Relaxed structures: P41212 SiO2(001) on P2/c ScTaO4(010)

1 cell of SiO2(001) on 1 of ScTaO4(010), with [010] along [100]; the film is strained by +3.4% and −3.3% in the plane and −0.6% along its normal. The learned potential PET-MAD placed the film on the substrate, for up to three pairs of terminations. DFT then relaxed up to 6 Å on each side of the interface, with the rest of the substrate held and the rest of the film rigid, and the same atoms of each slab alone.

The interface (54 O, 8 Sc, 11 Si and 8 Ta atoms), relaxed in r2SCAN+rVV10:
81
Lattice="4.8034 0 0 0.1299 5.1068 0 0 0 53.76" pbc="T T F"
O 3.561 0.28 6.697
O 1.292 2.287 6.697
Sc 4.893 3.837 7.307
Ta 2.425 1.281 7.785
O 3.543 2.829 8.317
O 1.44 4.843 8.321
O 3.469 0.292 9.47
O 1.389 2.269 9.468
Ta 2.499 3.831 9.929
Sc 0.033 1.276 10.688
O 3.742 3.024 11.085
O 1.253 4.637 11.086
O 3.681 0.482 12.363
O 1.187 2.072 12.363
Sc 0.097 3.83 12.718
Ta 2.434 1.277 13.543
O 3.522 2.881 13.951
O 1.476 4.779 13.951
O 3.458 0.328 15.148
O 1.411 2.226 15.148
Ta 2.499 3.83 15.557
Sc 0.032 1.277 16.381
O 3.746 3.035 16.737
O 1.252 4.625 16.737
O 3.681 0.482 18.038
O 1.187 2.072 18.038
Sc 0.097 3.83 18.393
Ta 2.434 1.277 19.218
O 3.522 2.881 19.627
O 1.476 4.779 19.627
O 3.458 0.328 20.824
O 1.411 2.226 20.824
Ta 2.499 3.83 21.232
Sc 0.032 1.277 22.057
O 3.746 3.035 22.412
O 1.252 4.625 22.412
O 3.662 0.471 23.693
O 1.179 2.056 23.731
Sc 0.108 3.836 24.052
Ta 2.411 1.222 24.902
O 3.536 2.854 25.242
O 1.487 4.739 25.304
O 3.558 0.279 26.44
O 1.45 2.182 26.564
Ta 2.643 3.711 26.84
Sc 4.751 1.18 27.853
O 3.803 2.943 28.008
O 1.597 4.791 28.16
O 3.744 0.371 29.372
Si 2.197 0.169 29.576
O 1.468 1.646 29.795
O 1.823 4.197 30.667
Si 1.33 2.706 31.044
O 4.597 2.609 31.486
O 2.203 2.271 32.333
Si 3.69 2.682 32.818
O 3.833 4.195 33.361
O 4.067 1.638 33.987
Si 4.191 0.115 34.507
O 1.062 5.02 34.918
O 3.463 4.9 35.837
Si 1.917 4.713 36.251
O 1.649 3.193 36.724
O 1.448 0.643 37.443
Si 1.256 2.175 37.914
O 4.516 2.381 38.325
O 2.114 2.498 39.244
Si 3.66 2.684 39.659
O 3.926 4.204 40.134
O 4 1.648 40.85
Si 4.191 0.115 41.323
O 1.062 5.02 41.734
O 3.469 4.918 42.665
Si 1.917 4.751 43.074
O 1.661 3.242 43.586
O 1.442 0.692 44.25
Si 1.247 2.205 44.757
O 4.493 2.391 45.149
O 2.13 2.534 46.077
Si 3.595 3.169 46.233
O 4.007 4.361 47.064

The strained slab of P41212 SiO2(001) alone (22 O and 11 Si atoms), relaxed in r2SCAN+rVV10:
33
Lattice="4.8034 0 0 0.1299 5.1068 0 0 0 32" pbc="T T F"
O 3.671 4.968 7.013
Si 2.366 4.735 7.742
O 1.655 3.318 7.98
O 1.446 0.729 8.598
Si 1.215 2.245 9.1
O 4.466 2.391 9.509
O 2.062 2.521 10.46
Si 3.62 2.679 10.853
O 3.906 4.195 11.334
O 3.975 1.635 12.033
Si 4.188 0.111 12.514
O 1.059 5.015 12.925
O 3.461 4.896 13.844
Si 1.915 4.709 14.258
O 1.646 3.188 14.731
O 1.445 0.638 15.45
Si 1.253 2.171 15.921
O 4.513 2.377 16.332
O 2.111 2.494 17.251
Si 3.657 2.679 17.666
O 3.923 4.199 18.141
O 3.997 1.643 18.857
Si 4.188 0.111 19.33
O 1.059 5.015 19.741
O 3.467 4.914 20.672
Si 1.915 4.747 21.081
O 1.658 3.237 21.593
O 1.44 0.687 22.258
Si 1.244 2.2 22.764
O 4.491 2.386 23.156
O 2.128 2.53 24.084
Si 3.592 3.165 24.24
O 4.005 4.356 25.071

The interface (54 O, 8 Sc, 11 Si and 8 Ta atoms), relaxed in r2SCAN+rVV10:
81
Lattice="4.8034 0 0 0.1299 5.1068 0 0 0 53.76" pbc="T T F"
O 3.561 0.28 6.579
O 1.292 2.287 6.578
Sc 4.893 3.837 7.188
Ta 2.425 1.281 7.666
O 3.543 2.829 8.198
O 1.44 4.843 8.203
O 1.389 2.269 9.35
O 3.469 0.292 9.352
Ta 2.499 3.831 9.81
Sc 0.033 1.276 10.569
O 3.742 3.024 10.966
O 1.253 4.637 10.967
O 3.681 0.482 12.244
O 1.187 2.072 12.244
Sc 0.097 3.83 12.599
Ta 2.434 1.277 13.424
O 3.522 2.881 13.832
O 1.476 4.779 13.832
O 3.458 0.328 15.03
O 1.411 2.226 15.03
Ta 2.499 3.83 15.438
Sc 0.032 1.277 16.263
O 3.746 3.035 16.618
O 1.252 4.625 16.618
O 3.681 0.482 17.919
O 1.187 2.072 17.919
Sc 0.097 3.83 18.275
Ta 2.434 1.277 19.099
O 3.522 2.881 19.508
O 1.476 4.779 19.508
O 3.458 0.328 20.705
O 1.411 2.226 20.705
Ta 2.499 3.83 21.113
Sc 0.032 1.277 21.938
O 3.746 3.035 22.294
O 1.252 4.625 22.294
O 3.69 0.498 23.61
O 1.208 2.084 23.572
Sc 4.891 3.824 23.935
Ta 2.458 1.333 24.781
O 1.461 4.809 25.125
O 3.513 2.92 25.189
O 1.308 2.283 26.313
O 3.419 0.372 26.44
Ta 2.354 3.952 26.725
Sc 0.108 1.386 27.721
O 1.213 4.745 27.892
O 3.392 2.872 28.055
O 1.091 2.234 29.212
Si 2.637 2.406 29.462
O 3.327 0.924 29.751
O 3.13 3.466 30.58
Si 3.008 5.022 30.976
O 1.344 0.208 31.365
O 3.743 0.257 32.292
Si 0.484 0.477 32.702
O 0.743 1.994 33.186
O 0.973 4.542 33.882
Si 1.165 3.014 34.364
O 2.709 2.812 34.776
O 0.307 2.692 35.694
Si 3.565 2.505 36.108
O 3.296 0.985 36.581
O 3.225 3.542 37.3
Si 3.033 5.074 37.771
O 1.36 0.173 38.182
O 3.761 0.29 39.101
Si 0.504 0.476 39.516
O 0.77 1.996 39.991
O 0.974 4.547 40.707
Si 1.165 3.014 41.18
O 2.709 2.812 41.591
O 0.311 2.729 42.524
Si 3.563 2.575 42.939
O 3.296 1.096 43.51
O 3.197 3.654 44.074
Si 2.882 0.043 44.647
O 1.34 0.29 45.066
O 3.785 0.171 45.987
Si 0.588 4.706 46.234
O 1.062 3.635 47.184

The strained slab of P41212 SiO2(001) alone (22 O and 11 Si atoms), relaxed in r2SCAN+rVV10:
33
Lattice="4.8034 0 0 0.1299 5.1068 0 0 0 32" pbc="T T F"
O 1.33 2.938 6.767
Si 2.566 2.638 7.584
O 3.182 1.199 7.935
O 3.365 3.707 8.487
Si 2.884 0.073 9.051
O 1.333 0.146 9.49
O 3.729 0.351 10.401
Si 0.478 0.482 10.816
O 0.785 1.995 11.292
O 0.933 4.545 12.006
Si 1.166 3.021 12.48
O 2.71 2.819 12.892
O 0.308 2.699 13.81
Si 3.566 2.513 14.225
O 3.297 0.992 14.697
O 3.226 3.549 15.416
Si 3.034 5.082 15.887
O 1.361 0.18 16.298
O 3.762 0.297 17.217
Si 0.505 0.483 17.633
O 0.771 2.003 18.107
O 0.975 4.554 18.823
Si 1.166 3.021 19.296
O 2.71 2.819 19.707
O 0.312 2.737 20.64
Si 3.564 2.582 21.055
O 3.297 1.103 21.626
O 3.198 3.661 22.19
Si 2.883 0.05 22.763
O 1.341 0.297 23.182
O 3.785 0.178 24.103
Si 0.589 4.713 24.35
O 1.063 3.642 25.3
